Relaxed structures: amorphous Si64C26O10 at 2.358 g/cm³

A learned potential made each cell by melting and quenching, and DFT then relaxed it at 0 K.

A cell of the glass, at a fixed density (26 C, 10 O and 64 Si atoms), relaxed in r2SCAN+rVV10:
100
Lattice="11.6921 0 0 0 11.6921 0 0 0 11.6921" pbc="T T T"
Si 4.092 10.595 0.081
Si 8.272 9.576 0.328
Si 4.718 1.654 0.545
C 3.694 4.95 0.549
O 9.898 9.539 0.531
Si 9.137 6.271 0.609
C 5.379 7.32 0.574
Si 11.24 8.68 0.586
C 7.902 11.394 0.851
C 2.925 2.139 0.979
Si 0.818 6.048 1.104
C 2.242 7.39 1.143
O 5.339 10.243 1.078
O 2.832 10.994 1.075
Si 7.063 7.636 1.241
C 10.834 6.998 1.313
O 0.612 0.661 1.5
Si 3.946 6.563 1.474
Si 8.953 1.041 1.559
O 0.526 9.476 1.657
Si 2.231 0.64 1.783
Si 11.205 1.846 1.797
Si 2.936 3.804 1.832
Si 6.315 11.288 1.903
Si 9.314 4.339 1.997
C 5.476 1.169 2.151
C 1.385 4.824 2.364
Si 1.623 8.551 2.469
Si 7.831 2.592 2.738
Si 10.631 6.938 3.176
O 6.631 10.535 3.326
C 3.84 3.457 3.447
C 10.237 5.131 3.474
C 3.813 6.434 3.456
C 2.668 0.702 3.57
Si 4.432 1.665 3.576
C 11.545 2.393 3.613
Si 7.626 7.547 3.609
Si 0.191 4.213 3.662
C 0.682 7.494 3.733
O 9.295 7.783 3.674
Si 1.928 6.027 3.759
C 2.708 9.234 3.848
Si 4.692 4.912 4.204
Si 4.156 8.077 4.392
Si 9.799 2.267 4.508
Si 6.402 9.38 4.496
Si 3.063 10.887 4.496
Si 1.397 1.654 4.602
Si 6.952 5.527 4.817
Si 9.182 4.592 4.96
Si 2.792 3.619 5.149
C 1.327 4.872 5.091
Si 1.38 8.546 5.149
Si 5.173 0.864 5.774
C 10.011 1.112 5.885
C 3.964 11.127 5.977
Si 6.854 10.958 6.426
Si 0.085 0.977 6.495
Si 4.171 7.611 6.761
Si 0.729 5.184 6.892
Si 9.928 5.632 6.95
Si 6.296 6.203 7.001
Si 9.097 11.661 6.953
Si 4.311 9.956 7.37
Si 5.287 2.196 7.778
Si 0.722 2.924 7.768
Si 8.261 7.323 7.9
Si 11.134 10.792 7.976
C 5.997 10.495 8.085
Si 2.243 6.951 8.151
Si 6.429 4.265 8.384
Si 3.03 2.555 8.452
Si 8.915 4.246 8.63
Si 0.749 8.915 8.822
Si 6.934 9.101 8.958
Si 2.785 10.065 9.147
Si 5.832 0.385 9.347
Si 9.786 0.56 9.279
Si 10.612 2.753 9.374
O 5.846 7.918 9.421
Si 2.858 0.602 9.761
O 5.761 4.745 9.847
Si 9.148 6.217 9.867
C 3.027 6.745 9.937
C 3.142 3.554 10.034
Si 11.42 6.553 10.207
C 7.802 9.777 10.326
Si 7.824 11.573 10.53
Si 4.685 7.726 10.555
C 0.395 8.274 10.622
Si 2.524 5.154 10.71
C 3.549 9.248 10.699
C 4.506 0.409 10.766
Si 4.732 4.06 10.932
Si 2.053 2.343 11.056
C 0.66 5.207 11.111
Si 2.21 8.028 11.102
Si 11.652 3.389 11.397
O 5.623 2.883 11.615

A cell of the glass, at a fixed density (26 C, 10 O and 64 Si atoms), relaxed in r2SCAN+rVV10:
100
Lattice="11.6921 0 0 0 11.6921 0 0 0 11.6921" pbc="T T T"
C 6.159 1.198 0.033
Si 4.91 2.698 0.028
Si 0.94 3.21 0.002
Si 7.861 1.958 0.072
Si 4.457 10.142 0.06
Si 0.247 7.028 0.172
Si 6.15 8.43 0.199
Si 11.061 1.421 0.393
Si 2.662 8.637 0.399
Si 2.763 1.752 0.493
Si 4.371 7.109 1.083
Si 9.205 10.943 1.319
Si 5.449 0.125 1.451
O 8.119 2.658 1.515
Si 0.708 5.142 1.46
Si 8.017 8.884 1.664
Si 11.497 10.38 1.873
C 4.11 5.623 1.985
Si 0.987 8.422 2.072
Si 4.995 4.052 2.181
Si 3.705 1.224 2.615
O 6.557 4.316 2.734
Si 11.445 1.572 2.831
Si 8.012 3.575 2.821
O 9.383 4.443 2.874
Si 6.558 10.303 2.879
Si 2.539 5.694 2.955
Si 10.97 4.603 3.288
C 0.231 11.524 3.294
C 3.957 2.933 3.444
Si 9.954 11.57 3.617
C 0.248 3.052 4.007
Si 2.489 7.841 4.097
Si 4.543 9.398 4.118
O 8.044 2.737 4.202
Si 2.215 3.723 4.271
O 10.951 5.75 4.46
Si 3.522 11.582 4.605
Si 1.259 11.044 4.728
O 10.334 8.277 5.037
Si 7.503 10.786 5.006
Si 4.868 2.713 5.086
C 9.376 10.846 5.312
Si 7.152 2.467 5.543
O 10.083 1.618 5.721
Si 10.476 6.778 5.653
Si 11.434 2.519 5.781
Si 6.081 9.107 5.94
C 7.25 0.678 6.048
C 4.132 1.121 6.022
C 2.239 7.675 6.015
Si 10.538 9.595 6.036
C 0.566 10.14 6.029
C 2.406 3.763 6.27
O 1.025 1.537 6.351
Si 4.123 4.613 6.375
Si 9.091 0.592 6.564
C 8.945 6.393 6.627
Si 3.897 6.932 6.626
Si 7.072 7.031 6.834
Si 2.598 1.956 6.89
Si 0.8 6.82 7.018
Si 5.693 0.42 7.087
C 7.641 3.475 7.106
C 10.925 3.741 7.101
Si 1.701 9.207 7.056
Si 9.184 4.634 7.317
Si 1 4.506 7.455
C 5.673 10.174 7.496
O 2.894 10.17 7.647
Si 6.164 4.609 7.708
C 9.309 1.133 8.416
C 0.806 8.181 8.411
Si 9.157 7.115 8.477
Si 10.749 8.954 8.54
Si 7.73 2.266 8.611
Si 10.757 2.492 8.617
C 7.379 7.827 8.568
Si 7.045 9.636 8.638
Si 4.2 9.805 8.59
C 5.983 1.46 8.667
C 2.883 1.998 8.818
Si 4.037 7.418 8.974
C 9.047 5.366 9.135
Si 4.703 2.778 9.189
Si 1.341 3.058 9.34
Si 7.302 4.937 9.779
C 10.588 10.342 9.759
C 7.489 10.815 9.834
Si 9.176 11.499 9.896
Si 6.234 7.109 9.96
Si 1.789 7.574 9.998
O 1.584 11.261 10.038
Si 6.03 0.236 10.083
Si 2.922 0.536 10.132
C 4.361 11.019 10.053
Si 9.732 3.963 10.171
C 7.965 3.189 10.317
Si 0.116 11.174 10.732
C 9.298 0.714 11.66

A cell of the glass, at a fixed density (26 C, 10 O and 64 Si atoms), relaxed in r2SCAN+rVV10:
100
Lattice="11.6921 0 0 0 11.6921 0 0 0 11.6921" pbc="T T T"
C 5.371 7.739 0.383
Si 7.737 10.189 0.516
C 3.551 4.09 0.598
C 0.617 4.738 0.65
Si 1.058 1.466 0.662
C 2.689 6.955 0.927
Si 0.88 6.466 0.998
Si 11.446 3.395 1.309
Si 5.885 6.172 1.316
Si 9.012 8.29 1.258
Si 2.963 8.733 1.511
Si 8.242 6.085 1.583
Si 3.605 5.474 1.809
Si 9.229 3.08 1.988
Si 5.245 8.724 2.038
O 0.347 6.692 2.54
O 10.049 8.422 2.575
O 1.827 9.097 2.605
Si 6.644 10.56 2.618
Si 0.136 0.392 2.742
Si 10.99 7.445 3.507
Si 9.987 1.581 3.839
Si 3.014 5.626 4.249
Si 2.011 8.866 4.213
Si 1.763 0.35 4.303
O 10.118 6.324 4.342
Si 5.017 8.123 4.289
Si 10.985 10.301 4.296
Si 4.695 10.497 4.307
Si 8.669 10.969 4.307
C 0.169 8.627 4.644
O 2.511 1.764 4.742
C 3.267 7.475 4.743
C 2.797 10.51 4.722
O 4.304 4.846 5.038
Si 10.026 5.498 5.791
Si 10.651 2.973 5.92
Si 11.629 0.122 5.976
Si 1.327 5.114 6.198
Si 2.205 2.09 6.347
Si 6.435 8.033 6.27
Si 5.535 11.302 6.316
Si 0.186 8.184 6.445
Si 7.608 10.28 6.413
Si 3.303 7.401 6.649
Si 2.672 10.447 6.623
C 0.771 3.319 6.684
Si 4.317 4.566 6.671
Si 7.677 5.994 6.76
C 11.525 6.308 6.755
C 1.636 0.28 6.896
C 3.761 2.821 7.13
C 1.973 8.671 7.087
Si 5.38 1.765 7.203
C 2.854 5.664 7.218
Si 10.233 1.21 7.55
C 6.073 4.974 7.578
C 4.988 7.751 7.562
C 4.277 10.57 7.598
Si 10.673 9.41 8.195
Si 8.833 11.101 8.32
Si 6.572 3.355 8.538
Si 0.321 3.307 8.648
Si 11.207 6.216 8.634
Si 1.208 0.251 8.664
Si 5.557 6.381 8.742
Si 8.488 7.05 8.716
Si 4.605 9.162 8.716
Si 4.421 0.308 8.764
Si 1.712 8.624 8.904
C 11.518 1.483 8.962
Si 3.357 2.698 9.003
Si 2.54 5.554 9.026
C 10.645 4.528 9.089
C 0.533 10.082 9.093
O 1.214 6.799 9.181
C 10.149 7.737 9.232
C 2.778 0.953 9.443
C 1.945 3.864 9.593
O 5.876 9.46 9.719
Si 9.012 3.931 9.806
C 5.131 2.934 9.866
C 4.159 5.892 9.928
C 7.079 6.988 9.862
C 3.189 8.771 9.983
Si 7.792 0.309 10.638
Si 5.488 1.142 10.632
Si 11.111 0.959 10.758
Si 6.577 8.511 10.901
Si 0.065 10.33 10.903
Si 4.712 4.346 10.969
Si 7.715 5.588 11.025
Si 3.78 7.303 11.112
Si 10.499 8.303 11.098
Si 3.168 0.58 11.278
Si 2.523 10.015 11.342
Si 9.156 2.074 11.401
Si 1.943 3.811 11.557
O 6.189 4.918 11.626
O 0.057 7.395 11.639

A cell of the glass, at a fixed density (26 C, 10 O and 64 Si atoms), relaxed in r2SCAN+rVV10:
100
Lattice="11.6921 0 0 0 11.6921 0 0 0 11.6921" pbc="T T T"
Si 0.918 7.768 0.113
Si 2.971 2.14 0.19
O 6.349 5.662 0.153
O 11.132 8.518 0.234
Si 11.384 3.226 0.295
C 8.249 9.295 0.427
Si 9.4 0.864 0.529
C 1.433 2.997 1.024
Si 5.906 6.906 1.188
Si 5.232 3.065 1.266
C 4.211 1.523 1.372
Si 2.336 4.651 1.437
Si 9.034 5.845 1.807
Si 4.193 9.707 1.896
Si 9.899 2.52 2.107
Si 1.826 6.812 2.166
C 0.952 0.041 2.264
Si 8.245 9.327 2.302
Si 1.23 1.827 2.503
Si 7.937 3.811 2.526
O 10.51 6.193 2.567
Si 4.116 7.344 2.58
Si 2.055 10.371 2.607
Si 7.505 7.185 2.877
Si 4.09 0.924 3.123
Si 3.606 3.664 3.164
C 11.197 2.026 3.359
C 3.815 10.811 3.419
Si 11.411 0.166 3.636
Si 10.079 9.856 3.591
C 2.704 2.036 3.753
Si 0.542 8.946 3.803
O 5.531 1.29 3.925
C 1.122 7.132 3.939
Si 11.247 6.129 4.014
Si 7.229 10.062 4.425
O 11.222 4.596 4.489
C 4.275 6.82 4.452
Si 7.122 4.755 4.748
C 7.377 6.679 4.703
Si 4.579 4.936 4.808
Si 11.171 3.017 4.882
C 8.94 9.394 5.073
Si 4.307 10.23 5.148
Si 6.421 0.611 5.156
O 10.271 6.771 5.25
Si 2.631 7.422 5.222
C 0.537 0.175 5.411
Si 1.836 1.608 5.41
Si 5.78 7.314 5.538
C 5.888 9.183 5.453
Si 8.748 7.596 5.608
O 0.883 2.9 5.75
C 2.842 9.292 5.765
Si 1.083 10.068 5.787
C 9.911 2.323 6.093
Si 8.021 2.12 6.162
C 7.693 3.988 6.426
C 5.197 11.586 6.415
Si 8.949 10.581 6.476
Si 10.729 0.632 6.59
O 2.805 1.332 6.676
Si 10.377 6.223 7.044
C 2.516 6.815 7.043
Si 9.513 3.963 7.092
Si 3.879 5.369 7.113
Si 6 10.012 7.164
C 5.527 6.347 7.371
C 8.949 7.272 7.357
Si 4.16 1.002 7.526
Si 3.021 8.7 7.54
Si 6.612 4.73 7.834
Si 0.802 6.984 7.925
C 7.784 9.997 7.877
Si 0.684 9.43 8.059
Si 4.693 3.318 8.276
C 4.738 9.172 8.315
Si 8.313 8.285 8.687
Si 10.78 11.571 8.831
O 3.753 0.087 8.863
Si 5.271 7.468 8.968
Si 8.365 11.414 9.041
Si 9.205 3.844 9.385
C 7.639 4.74 9.375
Si 4.164 10.381 9.671
O 9.551 8.499 9.793
C 6.931 7.637 9.851
Si 0.839 6.066 10.123
C 3.789 7.149 10.185
Si 10.465 1.737 10.38
Si 4.288 3.579 10.619
Si 2.807 8.632 10.598
Si 7.508 5.998 10.664
Si 3.056 5.541 10.845
Si 10.516 5.125 10.879
Si 9.596 8.177 11.405
Si 6.586 8.609 11.44
Si 7.812 11.041 11.423
Si 5.417 10.641 11.647
C 9.188 6.318 11.659

A cell of the glass, at a fixed density (26 C, 10 O and 64 Si atoms), relaxed in r2SCAN+rVV10:
100
Lattice="11.6921 0 0 0 11.6921 0 0 0 11.6921" pbc="T T T"
O 10.008 3.172 0.017
Si 11.459 6.742 0.027
Si 8.451 3.67 0.1
Si 8.233 6.728 0.106
Si 5.047 7.097 0.13
Si 3.409 5.106 0.233
Si 8.156 9.705 0.194
Si 2.731 10.402 0.917
C 11.357 11.579 0.896
Si 1.172 4.205 1.033
O 8.485 11.087 1.016
C 11.625 8.309 1.058
O 7.859 2.524 1.156
C 8.308 5.216 1.155
C 8.393 8.224 1.248
C 11.5 5.379 1.256
Si 4.744 5.725 1.994
Si 9.818 11.404 1.957
Si 1.2 0.226 2.108
Si 10.111 8.404 2.17
Si 1.498 8.643 2.195
Si 9.922 5.321 2.278
Si 6.986 5.376 2.586
Si 8.526 2.426 2.676
O 9.334 1.021 2.83
Si 1.399 2.584 2.885
Si 7.833 7.532 2.97
C 10.234 10.013 3.059
Si 3.128 6.938 3.269
C 9.681 6.954 3.268
Si 5.304 10.408 3.33
C 9.609 3.829 3.371
Si 0.664 10.455 3.925
Si 11.158 3.198 4.203
Si 7.757 3.855 4.282
Si 4.175 8.624 4.489
Si 6.9 9.031 4.582
Si 9.828 10.061 4.802
Si 10.003 7.109 5.049
Si 2.703 3.064 5.062
Si 2.662 5.519 5.209
Si 5.034 0.175 5.261
C 11.181 11.229 5.384
O 10.444 8.633 5.474
Si 2.541 9.787 5.625
C 8.153 10.077 5.551
Si 10.89 1.406 5.69
O 11.152 6.189 5.68
Si 0.398 4.858 5.759
C 5.599 8.296 5.763
O 8.589 6.812 5.851
Si 7.208 11.654 6.187
Si 4.679 2.325 6.334
C 3.97 10.801 6.474
Si 1.169 2.138 6.734
Si 6.687 3.92 6.651
C 3.555 6.024 6.74
Si 5.162 6.939 7.067
Si 5.311 9.631 7.142
Si 11.316 10.648 7.123
Si 9.041 1.134 7.171
O 1.715 0.708 7.402
Si 8.196 6.559 7.411
Si 8.33 9.801 7.412
C 6.556 5.682 7.595
Si 3.203 0.059 7.843
Si 1.469 9.278 7.788
C 6.753 10.679 7.79
C 9.707 11.089 7.929
Si 0.755 4.08 8.003
O 9.404 5.62 7.983
C 4.284 1.566 8.083
Si 2.783 5.359 8.269
C 8.252 8.179 8.416
Si 7.706 2.733 8.507
C 5.052 8.299 8.466
C 2.57 10.359 8.989
Si 5.777 1.586 9.313
Si 1.903 7.308 9.313
C 11.251 4.037 9.388
Si 9.719 5.029 9.487
Si 6.522 5.234 9.552
Si 6.599 8.293 9.566
Si 3.655 8.88 9.608
Si 6.941 11.273 9.596
Si 3.574 2.206 9.785
Si 9.501 8.149 9.761
Si 9.477 11.332 9.781
C 8.055 4.059 9.931
Si 4.318 4.407 9.913
O 0.938 6.826 10.545
Si 1.556 10.834 10.513
C 9.827 6.602 10.647
C 6.638 6.782 10.696
C 9.743 9.673 10.699
C 6.604 9.8 10.775
Si 11.48 0.72 10.863
Si 11.462 3.093 10.907
Si 4.818 9.442 11.612
Si 11.427 9.827 11.649

A cell of the glass, at a fixed density (26 C, 10 O and 64 Si atoms), relaxed in r2SCAN+rVV10:
100
Lattice="11.6921 0 0 0 11.6921 0 0 0 11.6921" pbc="T T T"
Si 10.854 0.419 0.097
Si 5.371 4.454 0.088
Si 9.717 9.794 0.282
Si 0.772 5.852 0.406
O 6.938 4.071 0.5
O 2.251 2.369 0.638
Si 8.544 4.445 0.592
Si 10.408 2.732 0.716
Si 2.414 0.662 0.756
Si 5.479 8.191 0.814
C 4.908 10.014 0.926
C 0.698 11.681 1.185
Si 7.71 8.854 1.349
Si 5.318 0.198 1.444
Si 0.862 9.841 1.43
O 1.365 4.794 1.531
Si 3.554 6.524 1.459
C 4.449 4.915 1.556
C 10.845 9.085 1.716
Si 1.621 3.258 1.953
Si 11.231 7.187 2.064
C 3.616 0.291 2.194
C 11.565 2.588 2.27
Si 3.82 10.001 2.489
O 6.429 0.48 2.665
Si 0.189 0.79 2.818
Si 9.403 5.556 2.787
Si 9.678 10.146 2.822
C 2.035 9.421 2.851
C 8.047 9.406 3.011
Si 4.494 4.05 3.179
Si 1.796 7.507 3.181
C 2.769 3.195 3.445
O 5.709 2.847 3.452
C 10.387 11.626 3.638
Si 3.199 1.345 3.683
Si 10.787 3.599 3.704
C 4.862 9.281 4.042
C 1.544 0.646 4.127
Si 6.201 1.368 4.075
Si 6.768 8.823 4.182
Si 1.879 10.533 4.431
Si 9.656 1.491 4.616
Si 7.548 6.355 4.568
Si 1.375 3.808 4.831
C 4.6 0.821 4.943
Si 5.313 5.469 4.896
Si 4.353 7.652 5.245
C 7.879 1.088 5.282
Si 4.152 10.654 5.281
O 0.6 10.08 5.387
Si 10.885 10.98 5.432
Si 1.006 1.625 5.655
Si 1.918 6.969 5.654
O 6.929 9.647 5.738
C 10.966 1.079 6.002
C 1.71 5.182 5.985
Si 8.055 10.927 6.195
C 9.642 10.047 6.302
Si 4.528 1.716 6.649
Si 8.651 5.461 6.586
Si 4.752 4.077 6.868
Si 5.727 8.815 6.862
C 4.542 10.248 7.123
Si 8.006 1.679 7.274
Si 2.399 1.478 7.546
Si 2.558 4.64 7.486
Si 10.314 8.957 7.648
Si 10.427 1.6 7.689
Si 1.095 8.407 7.7
C 7.366 11.633 7.741
Si 5.494 11.687 7.97
Si 7.775 3.963 8.262
Si 8.932 7.011 8.321
Si 3.098 9.672 8.251
C 2.059 3.034 8.564
O 2.635 5.84 8.663
Si 7.006 8.334 8.788
Si 0.219 2.947 8.937
Si 5.589 4.192 9.112
Si 7.47 10.659 9.333
Si 2.17 11.595 9.255
O 1.064 7.978 9.359
Si 11.508 0.319 9.512
Si 9.875 10.193 9.667
C 3.753 8.825 9.891
C 5.729 11.348 9.882
Si 9.151 5.117 9.954
Si 3.052 3.273 10.186
Si 3.176 5.553 10.218
Si 5.301 7.572 10.221
C 5.06 5.668 10.267
C 4.88 2.949 10.487
Si 2.119 8.211 10.621
Si 11.221 4.287 10.711
C 3.234 0.22 10.846
Si 4.353 10.357 10.829
Si 5.026 1.118 10.89
C 2.399 6.625 11.515
O 1.451 9.265 11.688
